Relaxed structures from a DFT study of these cases:
- W on Ga's site with added F near the interface of amorphous SiO2 on amorphous InGaZnO4 (model 2)
- W on Ga's site near the interface of amorphous SiO2 on amorphous InGaZnO4 (model 2)

They can include metastable forms and reference structures, such as a clean host or a free molecule. Learned potentials proposed many of the starting structures, and made any amorphous part.

A periodic cell (FGa19In20O150Si35WZn20, charge +2), relaxed in r2SCAN:
246
Lattice="11 0 0 0 11 0 0 0 26.7144" pbc="T T T"
In 0.003 9.02 0.033
In 8.411 5.779 0.072
O 3.535 9.028 0.141
Zn 9.043 1.159 0.223
O 7.011 1.445 0.181
O 7.269 3.941 0.547
Zn 10.761 3.514 0.592
O 6.708 6.888 0.738
Zn 5.888 0.143 0.918
O 6.79 9.459 0.905
O 9.749 10.537 0.979
Ga 2.563 10.483 1.082
Zn 2.676 7.533 1.216
O 9.757 7.806 1.283
Zn 2.397 2.534 1.68
O 3.965 6.225 1.72
O 4.239 0.038 1.787
O 9.607 2.414 1.841
O 1.479 9.145 1.827
O 1.066 4.064 1.995
O 1.626 0.833 2.128
O 9.109 5.328 2.086
In 8.507 9.225 2.234
Zn 10.739 6.561 2.326
Zn 10.585 0.694 2.418
In 7.919 3.439 2.571
In 5.732 6.671 2.588
O 3.503 3.27 3.026
O 1.496 6.804 2.988
In 2.842 5.21 3.184
O 6.64 2.014 3.395
O 7.483 7.65 3.438
Ga 4.587 10.248 3.446
O 8.982 10.805 3.537
O 6.778 5.077 3.629
Ga 1.692 8.559 3.639
In 0.063 3.548 3.727
O 3.592 8.727 3.743
Ga 8.52 6.001 3.803
O 6.38 10.188 3.784
Zn 4.844 2.368 4.015
Zn 1.952 0.757 4.141
O 0.252 1.62 4.329
Ga 7.413 0.653 4.4
O 9.185 4.067 4.397
O 10.066 6.772 4.436
O 3.853 0.602 4.494
O 4.439 6.218 4.47
O 0.967 9.971 4.632
Zn 10.134 0.091 5.145
O 1.555 4.604 5.089
Zn 6.916 8.679 5.1
Ga 5.779 5.132 5.303
Ga 3.769 7.666 5.519
O 4.631 3.615 5.631
O 1.861 7.748 5.597
O 8.655 1.328 5.654
O 5.057 8.984 6.017
Ga 2.812 3.631 6.126
In 0.303 6.311 6.053
O 6.688 6.758 6.095
O 8.312 9.594 6.111
O 6.177 0.946 6.248
In 9.053 3.233 6.381
O 7.091 4.245 6.389
In 4.316 0.03 6.495
O 2.528 1.809 6.508
Ga 1.142 9.463 6.471
O 0.027 10.957 6.941
O 9.609 5.306 7.091
Zn 6.133 2.7 7.156
Ga 7.819 5.842 7.238
O 4.052 6.653 7.181
Zn 7.861 0.403 7.272
O 2.721 9.859 7.32
Ga 0.911 1.474 7.42
O 10.88 2.985 7.438
Zn 5.66 7.764 7.518
O 10.913 8.329 7.454
Ga 9.117 8.878 7.55
O 2.832 4.121 7.904
O 8.012 2.308 8.143
O 1.064 6.114 8.201
O 8.269 7.437 8.329
Ga 2.939 5.919 8.426
O 4.458 0.563 8.603
Zn 3.349 2.353 8.629
Zn 10.937 4.55 8.567
O 8.454 10.171 8.784
O 5.333 3.034 8.936
O 7.163 5.345 8.957
O 1.658 1.443 9.139
O 5.478 8.705 9.123
Ga 0.661 7.813 9.228
In 3.583 9.656 9.204
Ga 5.614 4.692 9.615
O 2.626 7.656 9.611
Ga 8.556 2.778 9.813
Ga 8.692 6.259 9.817
O 0.588 9.58 10.028
Zn 9.95 10.636 9.978
O 9.49 4.46 10.126
O 3.962 5.424 10.106
O 9.912 1.594 10.242
In 7.157 9.077 10.248
In 5.394 1.264 10.339
O 10.329 7.107 10.274
Ga 0.671 2.051 10.523
O 1.224 3.882 10.794
O 3.717 2.542 10.914
O 7.265 2.274 11.106
O 3.548 10.571 11.082
Ga 3.574 7.119 11.226
O 7.876 7.242 11.189
F 6.361 4.918 11.345
O 6.217 10.64 11.374
O 8.851 9.857 11.523
W 2.959 3.93 11.774
Zn 10.593 4.794 11.849
In 1.587 10.161 11.78
O 5.195 7.78 11.931
O 0.846 1.109 12.079
O 2.732 5.776 12.345
In 9.676 8.043 12.277
In 7.822 0.563 12.395
O 2.64 8.319 12.356
Zn 6.514 3.433 12.835
In 6.723 6.588 12.836
In 4.394 9.645 12.811
O 4.564 4.078 12.889
O 10.721 6.36 12.889
O 2.098 3.311 13.147
Zn 1.377 7.129 13.347
O 0.282 9.117 13.391
O 6.303 1.672 13.517
O 10.102 3.597 13.497
O 7.774 4.816 13.545
O 9.287 0.842 13.81
O 2.435 10.53 13.828
In 0.455 2.014 13.904
O 8.172 7.713 13.893
O 5.482 10.405 14.341
In 3.667 5.234 14.381
Si 8.955 4.197 14.521
O 5.376 6.454 14.48
Si 1.167 9.883 14.558
Si 5.586 0.944 14.803
O 4.156 1.667 15.124
O 2.247 6.549 15.119
O 0.217 0.077 15.169
Si 9.567 0.075 15.206
O 8.13 3.058 15.331
O 8.861 9.667 15.346
Si 8.189 8.218 15.437
O 1.593 2.607 15.48
O 9.66 5.074 15.701
O 4.052 8.325 15.786
O 1.456 8.916 15.807
Si 5.343 7.354 15.857
Si 3.064 2.446 16.023
O 6.67 8.212 16.012
O 6.553 1.146 16.107
O 3.789 4.029 16.16
Si 2.553 7.796 16.157
O 9.186 0.959 16.478
Si 7.911 1.949 16.49
O 9.028 7.384 16.511
O 5.042 6.221 16.979
Si 9.326 5.901 17.073
O 2.992 1.904 17.52
Si 4.57 4.754 17.468
O 2.511 7.469 17.71
O 8.052 5.237 17.827
O 5.832 3.882 17.873
O 7.978 2.578 17.964
O 10.491 6.063 18.178
O 0.656 0.737 18.388
Si 7.331 3.949 18.501
Si 1.933 1.728 18.727
O 3.553 4.831 18.683
O 1.339 3.144 19.23
Si 2.506 7.874 19.286
O 9.841 9.718 19.271
O 2.936 9.405 19.523
Si 10.799 0.018 19.581
Si 10.782 6.476 19.736
O 1.041 7.48 19.806
O 2.876 1.045 19.852
O 7.355 3.968 20.105
O 3.56 6.993 20.113
Si 3.722 5.401 20.209
O 9.85 1.091 20.358
O 9.604 7.36 20.43
O 0.064 5.077 20.521
Si 2.528 10.62 20.528
Si 9.241 8.934 20.613
Si 1.194 3.914 20.652
O 0.93 10.542 20.651
O 5.187 5.181 20.767
O 7.65 9.008 20.97
O 2.586 4.649 21.059
Si 6.473 4.452 21.385
Si 9.346 0.539 21.809
O 0.928 2.766 21.757
O 9.783 9.926 21.84
O 7.725 0.496 21.908
O 3.176 10.592 21.977
O 5.923 3.204 22.25
Si 7.191 9.971 22.226
O 7.301 5.492 22.267
O 5.599 9.837 22.311
O 10.002 1.45 22.967
Si 4.384 10.613 23.025
Si 0.425 2.206 23.178
O 4.922 1.075 23.441
O 9.594 4.963 23.396
O 8.826 7.387 23.374
Si 8.245 5.872 23.521
Si 5.351 2.611 23.622
O 7.794 9.692 23.717
O 1.368 1.181 24.032
O 0.451 3.445 24.203
O 3.993 3.355 24.18
O 0.934 5.975 24.28
Si 8.859 8.657 24.378
O 3.848 9.89 24.36
Si 10.765 4.865 24.479
O 6.497 2.818 24.766
O 3.213 7.32 24.812
O 10.291 9.188 24.829
O 7.542 5.629 24.928
Si 2.051 6.343 25.39
O 5.582 8.316 25.44
Si 3.996 8.638 25.356
Si 1.215 1.243 25.653
Si 3.487 3.506 25.704
O 8.168 8.164 25.799
O 2.755 4.93 25.918
O 10.231 4.886 26.037
O 10.808 1.822 26.218
O 2.409 2.33 26.245
O 1.53 10.779 26.266
Si 6.391 2.904 26.382
Si 6.736 8.231 26.537
O 1.302 7.12 26.603
O 4.779 3.167 26.678

A periodic cell (FGa19In20O150Si35WZn20, charge +4), relaxed in r2SCAN:
246
Lattice="11 0 0 0 11 0 0 0 26.7144" pbc="T T T"
O 4.758 3.195 0.005
In 8.398 5.82 0.096
In 0.027 9.036 0.066
O 3.506 9.033 0.118
Zn 9.039 1.201 0.223
O 7.022 1.503 0.199
Zn 10.75 3.546 0.578
O 7.243 3.998 0.588
O 6.668 6.921 0.75
Zn 5.894 0.19 0.889
O 6.792 9.499 0.898
Ga 2.583 10.49 1.085
O 9.759 10.589 1.066
Zn 2.671 7.545 1.213
O 9.738 7.863 1.317
Zn 2.353 2.518 1.671
O 3.938 6.206 1.697
O 4.263 0.024 1.78
O 9.606 2.435 1.848
O 1.481 9.164 1.83
O 1.06 4.05 1.988
O 9.122 5.355 2.104
O 1.66 0.811 2.203
In 8.43 9.215 2.278
Zn 10.703 6.602 2.368
Zn 10.567 0.699 2.488
In 7.904 3.434 2.578
In 5.71 6.62 2.592
O 1.494 6.834 2.923
O 3.441 3.224 3.046
In 2.806 5.198 3.149
O 6.647 1.985 3.393
O 7.471 7.611 3.448
Ga 4.638 10.204 3.421
O 9.033 10.8 3.545
O 6.776 5.044 3.635
Ga 1.705 8.569 3.647
In 0.032 3.551 3.717
O 3.614 8.699 3.707
Ga 8.508 5.973 3.843
O 6.447 10.163 3.775
Zn 4.838 2.328 3.966
O 0.155 1.559 4.2
Zn 1.969 0.814 4.293
O 9.159 4.048 4.414
O 4.44 6.171 4.442
O 10.074 6.739 4.445
O 3.928 0.543 4.494
Ga 7.361 0.67 4.487
O 0.96 9.973 4.638
O 1.527 4.616 5.004
Zn 6.965 8.615 5.121
Zn 10.065 10.901 5.203
Ga 5.777 5.08 5.315
Ga 3.78 7.627 5.485
O 1.866 7.728 5.549
O 4.636 3.552 5.553
O 8.703 1.27 5.682
Ga 2.799 3.582 5.961
O 5.114 8.92 5.963
O 8.459 9.502 6.027
O 2.309 1.783 6.126
In 0.283 6.301 6.096
O 6.71 6.688 6.109
O 6.264 0.915 6.249
In 9.059 3.225 6.407
O 7.068 4.191 6.43
Ga 1.16 9.419 6.469
In 4.434 10.923 6.473
O 0.02 10.917 6.911
O 4.063 6.625 7.127
O 9.596 5.276 7.156
O 2.764 9.838 7.248
Ga 0.897 1.466 7.323
Zn 6.162 2.67 7.276
Ga 7.783 5.77 7.328
Zn 7.931 0.409 7.359
O 10.895 2.983 7.41
O 10.931 8.285 7.449
Zn 5.664 7.709 7.514
Ga 9.11 8.793 7.569
O 2.905 4.026 7.726
O 8.037 2.297 8.162
O 1.121 6.083 8.153
Ga 2.972 5.81 8.325
O 8.221 7.383 8.36
O 4.486 0.599 8.525
Zn 3.408 2.376 8.611
Zn 0.005 4.506 8.635
O 8.433 10.106 8.749
O 1.772 1.321 8.959
O 5.354 3.024 9.045
O 5.465 8.763 9.034
O 7.207 5.231 9.079
Ga 0.705 7.786 9.237
In 3.557 9.688 9.171
O 2.654 7.689 9.602
Ga 8.628 2.719 9.851
Ga 5.698 4.613 9.925
Ga 8.737 6.184 9.869
O 3.843 5.347 10.017
O 0.588 9.569 10.005
Zn 9.9 10.563 9.991
O 10.023 1.525 10.057
O 1.439 3.836 10.082
O 10.347 7.087 10.24
Ga 0.771 1.956 10.333
O 9.556 4.383 10.283
In 7.076 8.959 10.294
In 5.349 1.259 10.37
O 3.653 2.594 10.948
O 3.538 10.619 11.031
O 7.351 2.165 11.103
Ga 3.621 7.181 11.201
O 7.885 7.153 11.208
O 6.149 10.609 11.338
W 2.746 4.078 11.4
O 8.784 9.791 11.488
O 5.977 4.809 11.699
In 1.59 10.156 11.747
O 5.26 7.868 11.821
O 0.937 1.157 11.969
Zn 10.41 4.706 12.159
O 2.946 5.768 12.32
In 9.641 8.022 12.289
O 2.679 8.336 12.36
In 7.69 0.429 12.471
O 1.396 3.769 12.524
Zn 6.8 3.422 12.738
In 6.663 6.481 12.835
In 4.421 9.686 12.774
O 10.771 6.399 12.885
F 3.979 3.665 13.099
Zn 1.381 7.229 13.367
O 0.328 9.167 13.377
O 6.311 1.785 13.546
O 7.934 4.826 13.628
O 10.065 3.448 13.697
O 9.175 0.732 13.783
In 0.652 2.096 13.803
O 2.481 10.609 13.771
O 8.155 7.706 13.85
O 5.651 10.444 14.202
In 3.398 5.144 14.434
O 5.223 6.343 14.438
Si 1.216 9.974 14.525
Si 8.97 4.147 14.708
Si 5.681 0.945 14.81
O 2.085 3.114 14.919
O 0.264 0.228 15.046
Si 9.585 0.058 15.173
O 4.236 1.531 15.248
O 2.137 6.615 15.154
Si 8.191 8.189 15.407
O 9.026 9.577 15.394
O 8.058 3.1 15.526
O 4.042 8.303 15.742
O 9.774 5.011 15.828
Si 5.323 7.309 15.78
O 6.627 8.223 15.845
O 1.499 9.05 15.803
Si 3.214 2.554 15.925
O 6.637 1.038 16.125
O 4.04 4.018 16.182
Si 2.533 7.865 16.169
O 9.25 0.946 16.457
O 8.889 7.275 16.518
Si 7.943 1.882 16.584
O 5.166 6.258 17.006
O 2.566 1.992 17.246
Si 9.375 5.88 17.159
Si 4.727 4.789 17.502
O 2.497 7.56 17.726
O 5.941 3.897 17.98
O 8.223 5.106 17.986
O 7.986 2.428 18.093
O 10.547 6.207 18.217
O 0.497 0.79 18.372
Si 1.776 1.784 18.63
Si 7.432 3.85 18.619
O 3.613 4.843 18.637
O 1.255 3.19 19.222
Si 2.537 7.922 19.316
O 9.808 9.744 19.335
Si 10.741 0.061 19.615
O 2.846 1.087 19.625
O 2.981 9.444 19.581
Si 10.819 6.551 19.793
O 1.083 7.549 19.883
O 3.601 6.999 20.084
O 7.418 3.879 20.223
Si 3.754 5.405 20.169
O 9.802 1.123 20.418
O 9.633 7.4 20.518
Si 2.54 10.731 20.463
O 0.081 5.138 20.561
O 0.942 10.641 20.634
Si 1.192 3.954 20.653
O 5.22 5.163 20.727
Si 9.238 8.963 20.682
O 2.613 4.651 21.012
O 7.646 9.029 21.037
Si 6.468 4.436 21.413
O 0.936 2.813 21.777
Si 9.329 0.571 21.872
O 9.786 9.961 21.908
O 3.213 10.854 21.908
O 7.709 0.521 21.996
O 5.876 3.214 22.291
O 7.26 5.511 22.299
O 5.562 9.88 22.326
Si 7.155 9.999 22.265
O 10.002 1.49 23.015
Si 4.351 10.68 23.018
Si 0.43 2.241 23.188
O 9.564 4.964 23.418
O 8.838 7.4 23.418
Si 8.23 5.888 23.52
O 4.941 1.079 23.58
Si 5.332 2.634 23.671
O 7.739 9.687 23.766
O 1.373 1.211 24.051
O 3.964 3.372 24.219
O 0.446 3.469 24.238
O 0.904 6.005 24.288
O 3.749 9.87 24.286
Si 8.824 8.678 24.41
Si 10.748 4.884 24.489
O 6.485 2.901 24.802
O 3.216 7.303 24.821
O 7.523 5.663 24.943
O 10.236 9.258 24.898
Si 3.966 8.656 25.315
Si 2.03 6.356 25.392
O 5.564 8.388 25.434
Si 1.203 1.263 25.663
Si 3.463 3.528 25.738
O 8.148 8.145 25.828
O 2.706 4.94 25.951
O 10.203 4.92 26.05
O 10.794 1.837 26.238
O 2.393 2.339 26.287
O 1.506 10.805 26.304
Si 6.373 2.959 26.41
Si 6.702 8.26 26.54
O 1.285 7.157 26.599

A periodic cell (FGa19In20O150Si35WZn20), relaxed in r2SCAN:
246
Lattice="11 0 0 0 11 0 0 0 26.7144" pbc="T T T"
In 10.981 9.008 0.041
In 8.424 5.867 0.148
O 3.468 9.053 0.054
Zn 9.03 1.147 0.238
O 7.003 1.489 0.157
Zn 10.714 3.515 0.608
O 7.231 3.998 0.573
O 6.643 6.944 0.719
O 6.757 9.515 0.895
Zn 5.903 0.232 0.994
O 9.732 10.512 0.982
Ga 2.532 10.49 1.069
Zn 2.662 7.543 1.194
O 9.689 7.75 1.236
Zn 2.339 2.509 1.716
O 3.938 6.223 1.68
O 4.221 0.007 1.757
O 9.554 2.391 1.807
O 1.449 9.134 1.789
O 1.02 4.031 2.002
O 1.61 0.805 2.135
O 9.087 5.307 2.119
In 8.454 9.207 2.235
Zn 10.677 6.565 2.382
Zn 10.553 0.681 2.452
In 7.888 3.416 2.581
In 5.699 6.637 2.591
O 3.532 3.285 2.94
O 1.469 6.802 2.923
In 2.812 5.203 3.151
O 6.614 1.938 3.319
O 7.465 7.609 3.427
Ga 4.574 10.209 3.415
O 8.937 10.779 3.528
O 6.745 5.038 3.636
Ga 1.666 8.54 3.62
O 3.567 8.695 3.687
In 0.028 3.545 3.765
O 6.369 10.152 3.753
Ga 8.477 5.953 3.857
Zn 4.829 2.342 3.966
Zn 1.922 0.753 4.215
O 0.177 1.58 4.264
O 3.862 0.571 4.448
Ga 7.363 0.633 4.432
O 9.128 4.035 4.416
O 4.426 6.195 4.436
O 10.044 6.733 4.438
O 0.935 9.948 4.597
O 1.533 4.594 5.016
Zn 10.072 0.013 5.144
Zn 6.916 8.635 5.093
Ga 5.747 5.089 5.324
O 4.606 3.57 5.538
Ga 3.744 7.647 5.482
O 1.831 7.716 5.541
O 8.639 1.294 5.662
Ga 2.79 3.576 6.002
O 5.063 8.943 5.954
In 0.257 6.291 6.094
O 6.695 6.69 6.107
O 8.328 9.524 6.087
O 6.189 0.931 6.227
O 2.419 1.758 6.292
In 9.022 3.196 6.42
O 7.03 4.184 6.441
Ga 1.106 9.413 6.443
In 4.341 10.982 6.444
O 10.989 10.896 6.903
O 9.577 5.248 7.147
O 4.047 6.644 7.112
O 2.719 9.822 7.222
Zn 7.86 0.362 7.301
Ga 0.891 1.417 7.337
Zn 6.134 2.65 7.307
Ga 7.762 5.758 7.33
O 10.88 2.937 7.398
O 10.882 8.271 7.439
Zn 5.648 7.741 7.495
Ga 9.062 8.792 7.568
O 2.898 4.061 7.757
O 8.001 2.271 8.177
O 1.097 6.084 8.157
Ga 2.959 5.851 8.324
O 8.219 7.359 8.372
O 4.455 0.58 8.529
Zn 3.342 2.323 8.537
Zn 10.985 4.478 8.611
O 8.389 10.094 8.771
O 1.723 1.251 9.008
O 5.273 3.018 9.075
O 7.202 5.207 9.074
O 5.435 8.729 9.063
In 3.531 9.687 9.143
Ga 0.68 7.775 9.228
O 2.634 7.7 9.59
Ga 8.564 2.731 9.866
Ga 5.684 4.616 9.926
Ga 8.723 6.168 9.877
O 1.308 3.735 10.004
O 3.875 5.434 10.002
O 0.568 9.549 10.019
Zn 9.886 10.536 9.959
O 9.918 1.489 10.166
Ga 0.68 1.934 10.345
O 9.514 4.383 10.287
O 10.354 7.059 10.269
In 7.058 8.966 10.312
In 5.279 1.25 10.396
O 3.554 10.641 11.027
O 7.282 2.196 11.127
O 3.66 2.74 11.21
Ga 3.667 7.174 11.175
O 7.903 7.162 11.229
W 2.64 4.174 11.27
O 6.163 10.616 11.398
O 8.803 9.789 11.505
O 6.03 4.845 11.681
In 1.609 10.144 11.739
O 5.288 7.879 11.836
O 0.958 1.138 11.981
Zn 10.443 4.727 12.12
In 9.663 8.025 12.282
O 2.696 8.319 12.333
In 7.798 0.502 12.39
O 3.032 5.734 12.364
O 1.291 3.891 12.481
In 4.475 9.703 12.749
In 6.687 6.485 12.845
Zn 6.596 3.416 12.855
O 10.755 6.411 12.952
Zn 1.412 7.205 13.333
O 0.371 9.175 13.41
O 6.428 1.653 13.631
In 0.683 2.18 13.734
O 10.03 3.452 13.727
F 4.725 3.699 13.681
O 7.858 4.829 13.724
O 9.249 0.717 13.786
O 2.55 10.59 13.779
O 8.172 7.741 13.893
O 5.583 10.344 14.333
In 3.513 5.151 14.373
O 5.273 6.467 14.479
Si 1.276 9.982 14.533
Si 8.934 4.135 14.725
O 2.247 3.112 14.768
Si 5.744 0.847 14.877
O 0.34 0.238 15.074
O 2.236 6.624 15.141
Si 9.667 0.072 15.176
O 4.342 1.498 15.391
Si 8.24 8.218 15.439
O 9.088 9.6 15.462
O 8.036 3.093 15.582
Si 5.386 7.355 15.848
O 1.556 9.055 15.824
Si 3.284 2.577 15.878
O 9.765 4.973 15.865
O 4.098 8.333 15.91
O 6.7 8.255 15.969
O 6.72 0.935 16.196
O 4.029 4.046 16.248
Si 2.573 7.855 16.179
O 9.332 0.979 16.461
O 8.954 7.281 16.539
Si 7.986 1.852 16.607
O 2.477 2.056 17.148
O 5.248 6.255 17.051
Si 9.387 5.869 17.167
Si 4.755 4.796 17.52
O 2.457 7.503 17.737
O 5.95 3.879 18.022
O 8.231 5.115 18.023
O 8.016 2.417 18.122
O 10.568 6.174 18.233
O 0.498 0.802 18.336
Si 1.776 1.803 18.557
Si 7.449 3.84 18.633
O 3.649 4.863 18.67
O 1.277 3.193 19.214
Si 2.535 7.904 19.306
O 9.841 9.74 19.303
O 2.872 1.078 19.513
O 2.983 9.434 19.538
Si 10.759 0.07 19.58
Si 10.832 6.538 19.799
O 1.09 7.543 19.911
O 3.602 7.012 20.112
O 7.427 3.878 20.242
Si 3.775 5.417 20.194
O 9.817 1.132 20.373
Si 2.568 10.748 20.394
O 9.641 7.4 20.499
O 0.1 5.128 20.573
O 0.973 10.667 20.593
Si 1.212 3.943 20.652
Si 9.259 8.969 20.653
O 5.235 5.184 20.767
O 2.628 4.649 21.021
O 7.665 9.042 20.988
Si 6.473 4.417 21.44
Si 9.334 0.583 21.827
O 0.955 2.785 21.752
O 3.267 10.894 21.822
O 7.714 0.531 21.915
O 9.809 9.981 21.857
Si 7.176 10.007 22.227
O 5.851 3.171 22.262
O 5.582 9.877 22.27
O 7.247 5.461 22.361
O 9.992 1.509 22.967
Si 4.364 10.666 22.973
Si 0.43 2.239 23.175
O 9.574 4.991 23.418
O 8.766 7.41 23.379
O 4.959 1.048 23.563
Si 8.222 5.886 23.577
Si 5.329 2.612 23.668
O 7.783 9.734 23.71
O 1.357 1.2 24.021
O 3.952 3.338 24.189
O 0.449 3.477 24.192
O 3.724 9.823 24.185
O 0.92 5.99 24.26
Si 8.823 8.68 24.386
Si 10.75 4.886 24.497
O 6.488 2.9 24.774
O 3.226 7.287 24.776
O 10.269 9.178 24.825
O 7.559 5.669 25.001
Si 3.948 8.658 25.283
Si 2.042 6.347 25.37
O 5.55 8.418 25.396
Si 1.185 1.255 25.648
Si 3.455 3.503 25.72
O 8.113 8.227 25.797
O 2.724 4.929 25.907
O 10.223 4.905 26.049
O 10.772 1.835 26.184
O 2.379 2.33 26.242
O 1.494 10.791 26.248
Si 6.381 2.957 26.396
Si 6.676 8.292 26.528
O 1.293 7.141 26.562
O 4.759 3.179 26.673

A periodic cell (FGa19In20O150Si35WZn20, charge +1, net moment 1 μB), relaxed in r2SCAN:
246
Lattice="11 0 0 0 11 0 0 0 26.7144" pbc="T T T"
In 10.989 9.019 0.045
In 8.422 5.853 0.137
O 3.487 9.053 0.084
Zn 9.037 1.163 0.247
O 7.008 1.493 0.181
Zn 10.734 3.526 0.611
O 7.24 3.997 0.588
O 6.661 6.935 0.737
Zn 5.893 0.207 0.949
O 6.767 9.504 0.905
O 9.74 10.53 0.991
Ga 2.542 10.494 1.08
Zn 2.672 7.547 1.206
O 9.709 7.777 1.263
Zn 2.361 2.521 1.717
O 3.949 6.228 1.706
O 4.233 0.02 1.768
O 9.579 2.41 1.831
O 1.462 9.143 1.809
O 1.04 4.051 2.012
O 1.627 0.817 2.149
O 9.101 5.325 2.125
In 8.469 9.224 2.24
Zn 10.575 0.691 2.449
Zn 10.701 6.575 2.371
In 7.907 3.434 2.591
In 5.715 6.646 2.601
O 3.51 3.28 3.002
O 1.48 6.81 2.955
In 2.821 5.212 3.172
O 6.635 1.977 3.362
O 7.476 7.627 3.441
Ga 4.59 10.225 3.424
O 8.958 10.79 3.542
O 6.766 5.057 3.65
Ga 1.684 8.555 3.631
O 3.587 8.708 3.707
In 0.043 3.55 3.76
O 6.384 10.171 3.769
Ga 8.499 5.978 3.856
Zn 4.846 2.356 3.989
Zn 1.944 0.774 4.217
O 0.197 1.594 4.28
Ga 7.389 0.646 4.429
O 9.159 4.057 4.428
O 3.88 0.583 4.463
O 4.441 6.206 4.455
O 10.059 6.749 4.46
O 0.961 9.963 4.615
O 1.544 4.6 5.049
Zn 10.1 0.044 5.148
Zn 6.922 8.658 5.099
Ga 5.768 5.107 5.332
Ga 3.759 7.659 5.497
O 4.63 3.584 5.578
O 1.848 7.729 5.564
O 8.651 1.312 5.667
Ga 2.807 3.579 6.036
O 5.068 8.964 5.975
In 0.279 6.3 6.099
O 6.711 6.713 6.116
O 8.328 9.546 6.103
O 6.192 0.943 6.251
O 2.438 1.761 6.309
In 9.046 3.216 6.423
O 7.063 4.211 6.438
In 4.337 0.01 6.463
Ga 1.122 9.43 6.454
O 0.004 10.912 6.915
O 4.063 6.651 7.131
O 9.601 5.27 7.168
Zn 7.875 0.377 7.296
Zn 6.147 2.676 7.273
Ga 7.789 5.785 7.327
O 2.728 9.834 7.253
Ga 0.906 1.432 7.355
O 10.904 2.961 7.393
O 10.895 8.285 7.441
Zn 5.665 7.75 7.495
Ga 9.082 8.814 7.57
O 2.906 4.068 7.793
O 8.021 2.285 8.17
O 1.122 6.104 8.153
Ga 2.984 5.86 8.356
O 8.235 7.387 8.381
O 4.453 0.588 8.552
Zn 3.341 2.357 8.632
Zn 0.05 4.479 8.621
O 8.412 10.118 8.776
O 1.708 1.288 9.032
O 5.337 3.03 9.049
O 7.204 5.242 9.063
O 5.458 8.729 9.067
Ga 0.685 7.777 9.222
In 3.558 9.672 9.157
O 2.642 7.688 9.603
Ga 8.588 2.734 9.853
Ga 5.697 4.628 9.907
Ga 8.736 6.164 9.879
O 3.915 5.428 10.034
O 0.565 9.547 10.008
Zn 9.905 10.574 9.971
O 9.955 1.523 10.14
O 1.302 3.805 10.086
O 9.507 4.385 10.293
O 10.359 7.062 10.26
In 7.102 8.969 10.276
In 5.33 1.259 10.361
Ga 0.706 1.994 10.385
O 3.611 2.558 10.94
O 3.543 10.603 11.027
O 7.305 2.168 11.109
Ga 3.636 7.146 11.204
O 7.894 7.166 11.212
O 6.154 10.607 11.348
W 2.739 4.068 11.353
O 8.802 9.791 11.497
O 6.07 4.83 11.666
In 1.594 10.149 11.727
O 5.261 7.853 11.856
O 0.9 1.114 11.992
Zn 10.522 4.677 12.111
O 2.876 5.777 12.344
In 9.66 8.011 12.272
O 2.68 8.335 12.341
In 7.735 0.457 12.413
O 1.326 3.784 12.534
In 4.435 9.678 12.748
Zn 6.695 3.419 12.773
In 6.678 6.481 12.836
O 10.736 6.379 12.927
F 4.18 3.703 13.113
Zn 1.397 7.169 13.295
O 0.332 9.166 13.369
O 6.351 1.743 13.581
O 10.015 3.42 13.706
O 7.846 4.809 13.728
O 9.133 0.695 13.827
In 0.676 2.147 13.77
O 2.501 10.597 13.775
O 8.17 7.705 13.864
O 5.617 10.401 14.239
In 3.389 5.117 14.368
O 5.222 6.349 14.446
Si 1.224 9.967 14.506
Si 8.943 4.121 14.719
Si 5.708 0.898 14.823
O 2.144 3.122 14.905
O 0.276 0.222 15.044
O 2.154 6.596 15.146
Si 9.605 0.032 15.189
O 4.28 1.52 15.283
Si 8.202 8.174 15.416
O 9.07 9.541 15.451
O 8.066 3.075 15.589
O 9.776 4.977 15.841
Si 5.334 7.306 15.778
O 4.051 8.296 15.779
O 1.507 9.041 15.793
Si 3.264 2.566 15.914
O 6.636 8.228 15.857
Si 2.532 7.847 16.145
O 6.66 0.976 16.151
O 4.084 4.026 16.176
O 9.273 0.908 16.491
O 8.859 7.233 16.54
Si 7.957 1.834 16.608
O 5.215 6.263 17.024
O 2.594 2.022 17.239
Si 9.385 5.847 17.161
Si 4.762 4.791 17.487
O 2.48 7.54 17.711
O 5.965 3.893 17.993
O 8.276 5.055 18.035
O 7.974 2.372 18.128
O 10.569 6.204 18.205
O 0.53 0.791 18.347
Si 1.804 1.79 18.61
Si 7.449 3.81 18.64
O 3.644 4.836 18.627
O 1.275 3.187 19.218
Si 2.551 7.91 19.29
O 9.834 9.745 19.302
Si 10.767 0.062 19.585
O 2.875 1.082 19.599
O 2.999 9.434 19.551
Si 10.837 6.548 19.779
O 1.106 7.538 19.887
O 3.625 6.998 20.06
O 7.418 3.847 20.246
Si 3.779 5.403 20.154
O 9.835 1.133 20.38
Si 2.566 10.725 20.435
O 0.094 5.134 20.549
O 9.651 7.407 20.491
Si 1.208 3.953 20.649
O 0.969 10.636 20.602
O 5.237 5.161 20.732
Si 9.258 8.972 20.654
O 2.628 4.66 20.995
O 7.667 9.041 21
Si 6.467 4.41 21.436
Si 9.345 0.583 21.832
O 0.958 2.809 21.765
O 7.725 0.532 21.928
O 9.811 9.979 21.862
O 3.247 10.85 21.871
Si 7.184 10.009 22.24
O 5.843 3.181 22.279
O 7.247 5.462 22.348
O 5.59 9.884 22.292
O 10.006 1.507 22.974
Si 4.37 10.662 23.001
Si 0.437 2.247 23.184
O 9.573 4.988 23.424
O 8.768 7.405 23.384
O 4.95 1.056 23.577
Si 8.217 5.882 23.57
Si 5.326 2.617 23.682
O 7.789 9.73 23.726
O 1.367 1.212 24.037
O 3.953 3.348 24.211
O 0.449 3.48 24.212
O 3.745 9.831 24.23
O 0.918 5.996 24.28
Si 8.831 8.674 24.391
Si 10.749 4.89 24.502
O 6.484 2.896 24.792
O 3.224 7.291 24.804
O 10.276 9.175 24.834
O 7.549 5.661 24.994
Si 3.96 8.653 25.309
Si 2.038 6.35 25.391
O 5.559 8.398 25.417
Si 1.194 1.26 25.661
Si 3.459 3.512 25.739
O 8.13 8.21 25.808
O 2.72 4.934 25.935
O 10.223 4.91 26.059
O 10.783 1.841 26.208
O 2.387 2.334 26.268
O 1.501 10.795 26.264
Si 6.381 2.958 26.412
Si 6.692 8.278 26.538
O 1.293 7.143 26.59
O 4.761 3.188 26.7
